Relaxed structures from a DFT study of these cases:
- the reaction [C2H5O]* + MoO2Cl2 → Cl* + [C2H5O]MoO2Cl at a full inhibitor layer of ethanol (bound by EtOH + OH* → C2H5O* + H2O; 5.4 per nm²), less one molecule per cell, on amorphous Al2O3 with 7.2 OH per nm²
- MoO2Cl2 adsorbed on a full inhibitor layer of ethanol (bound by EtOH + OH* → C2H5O* + H2O; 5.4 per nm²), less one molecule per cell, on amorphous Al2O3 with 7.2 OH per nm²
- the reaction O-H* + MoO2Cl2 → O-MoO2Cl* + HCl at a full inhibitor layer of ethanol (bound by EtOH + OH* → C2H5O* + H2O; 5.4 per nm²) on amorphous Al2O3 with 7.2 OH per nm²
- the reaction O-H* + MoO2Cl2 → O-MoO2Cl* + HCl at a full inhibitor layer of ethanol (bound by EtOH + OH* → C2H5O* + H2O; 5.4 per nm²), less one molecule per cell, on amorphous Al2O3 with 7.2 OH per nm²
- the reaction [C2H5O]* + MoO2Cl2 → Cl* + [C2H5O]MoO2Cl at a full inhibitor layer of ethanol (bound by EtOH + OH* → C2H5O* + H2O; 5.4 per nm²) on amorphous Al2O3 with 7.2 OH per nm²
- MoO2Cl2 adsorbed on a full inhibitor layer of ethanol (bound by EtOH + OH* → C2H5O* + H2O; 5.4 per nm²) on amorphous Al2O3 with 7.2 OH per nm²

They can include metastable forms and reference structures, such as a clean host or a free molecule. Learned potentials proposed many of the starting structures, and made any amorphous part.

A slab (Al36C8ClH29O60), relaxed in r2SCAN+rVV10 with the first 52 atoms held:
134
Lattice="10.3634 0 0 -0.0736 10.699 0 0 0 30" pbc="T T F"
H 0.559 4.656 6
H 9.607 0.713 6.199
H 5.632 10.403 6.731
O 0.467 5.129 6.829
O 9.748 10.666 6.761
H 9.216 6.821 7.071
O 5.081 10.394 7.52
H 5.85 3.325 7.611
H 1.074 0.032 7.696
O 8.667 6.339 7.703
O 9.895 2.857 7.856
O 7.309 9.059 7.923
O 7.394 1.112 8.008
O 5.21 2.731 8.013
O 2.407 3.369 8.13
Al 9.449 4.684 8.081
Al 1.776 5.05 8.104
O 2.843 6.349 8.106
Al 8.641 10.293 8.097
O 1.708 0.529 8.281
Al 1.059 2.227 8.485
Al 5.694 1.061 8.626
O 7.882 4.029 8.639
O 9.609 8.793 8.656
Al 8.473 2.212 8.85
Al 5.698 9.097 8.78
Al 8.071 7.672 8.858
O 3.776 9.044 9.201
Al 3.864 3.176 9.336
O 0.419 4.942 9.326
O 9.387 0.712 9.424
Al 3.141 7.388 9.432
O 4.031 1.361 9.509
O 6.329 7.542 9.528
Al 2.936 10.63 9.5
O 5.972 10.427 9.972
Al 6.879 4.149 10.114
O 0.801 2.328 10.245
O 5.134 4.168 10.174
Al 10.305 8.272 10.16
O 1.593 7.613 10.329
O 9.011 7.104 10.36
O 7.605 2.534 10.503
O 2.728 4.054 10.619
Al 0.226 0.58 10.739
O 4.096 6.629 10.674
Al 0.954 4.024 10.781
O 1.936 10.629 10.955
O 7.274 5.504 11.122
Al 5.875 6.843 11.183
O 9.971 9.604 11.252
Al 4.009 4.947 11.604
Al 5.871 10.122 11.638
Al 8.898 5.923 11.707
O 10.083 4.561 11.966
Al 8.002 1.815 12.095
Al 1.999 7.28 12.079
O 9.72 1.307 12.199
O 6.356 8.453 12.191
O 4.376 10.571 12.486
O 6.867 0.547 12.59
O 2.487 5.649 12.582
O 5.231 5.974 12.624
O 0.295 7.435 12.679
Al 2.548 10.423 12.685
O 4.499 3.584 12.761
Al 10.111 9.145 12.904
O 2.746 8.551 13.052
O 7.592 3.11 13.184
O 2.282 1.484 13.305
O 8.641 5.923 13.519
O 0.898 10.257 13.527
Al 0.362 1.242 13.721
Al 3.515 2.564 13.776
Al 6.001 3.36 13.798
Al 9.725 4.354 13.857
Al 7.072 8.518 13.864
O 8.82 8.607 13.937
Al 5.373 0.25 14.022
Al 2.274 5.428 14.312
Al 5.132 6.173 14.327
O 0.129 2.867 14.377
O 5.057 1.925 14.488
Al 9.955 7.052 14.46
O 0.579 5.528 14.583
O 6.5 7.157 14.799
O 6.604 9.979 14.795
O 9.404 0.792 14.944
O 2.892 3.846 14.886
O 6.025 4.738 14.928
O 3.494 6.626 14.885
Al 2.84 8.396 14.921
O 3.873 10.04 14.876
Al 7.648 5.638 15.102
O 0.984 8.069 15.177
O 8.627 4.167 15.377
Al 9.181 2.49 15.707
Al 8.009 10.638 15.699
O 8.849 6.777 15.939
H 3.875 10.106 15.85
H 0.808 8.433 16.054
C 2.491 3.46 16.248
O 7.575 1.59 16.29
H 2.359 2.375 16.252
H 8.517 7.63 16.299
H 1.513 3.896 16.437
O 3.012 8.715 16.67
O 8.409 9.384 16.831
H 4.941 1.062 16.93
H 4.497 3.478 17.017
C 3.524 3.909 17.244
H 3.62 4.995 17.246
H 6.457 2.988 17.279
H 2.384 6.899 17.444
C 6.827 1.973 17.452
H 4.903 7.013 17.51
H 10.231 10.178 17.457
C 5.691 1.012 17.722
Cl 10.153 2.412 17.668
C 2.913 7.82 17.744
H 9.96 8.453 17.8
C 9.477 9.443 17.77
H 5.986 10.684 17.803
H 3.215 3.591 18.242
H 7.514 2.013 18.302
C 4.287 7.47 18.289
H 2.31 8.274 18.543
H 4.796 8.376 18.624
H 5.201 1.265 18.664
H 4.219 6.778 19.132
H 8.614 0.09 19.163
C 8.976 9.788 19.156
H 8.22 9.069 19.477
H 9.799 9.775 19.874

A molecule (C2ClH5MoO3), relaxed in r2SCAN+rVV10:
12
C2ClH5MoO3
C -0.834 1.514 -0.36
C -0.804 0.066 -0.784
O 0.524 -0.465 -0.642
H -1.835 1.921 -0.511
H -0.127 2.101 -0.947
H -0.582 1.61 0.697
H -1.5 -0.538 -0.193
H -1.057 -0.05 -1.84
Mo 1.361 -1.232 0.819
O 0.5 -0.824 2.211
O 2.923 -0.612 0.954
Cl 1.432 -3.489 0.594
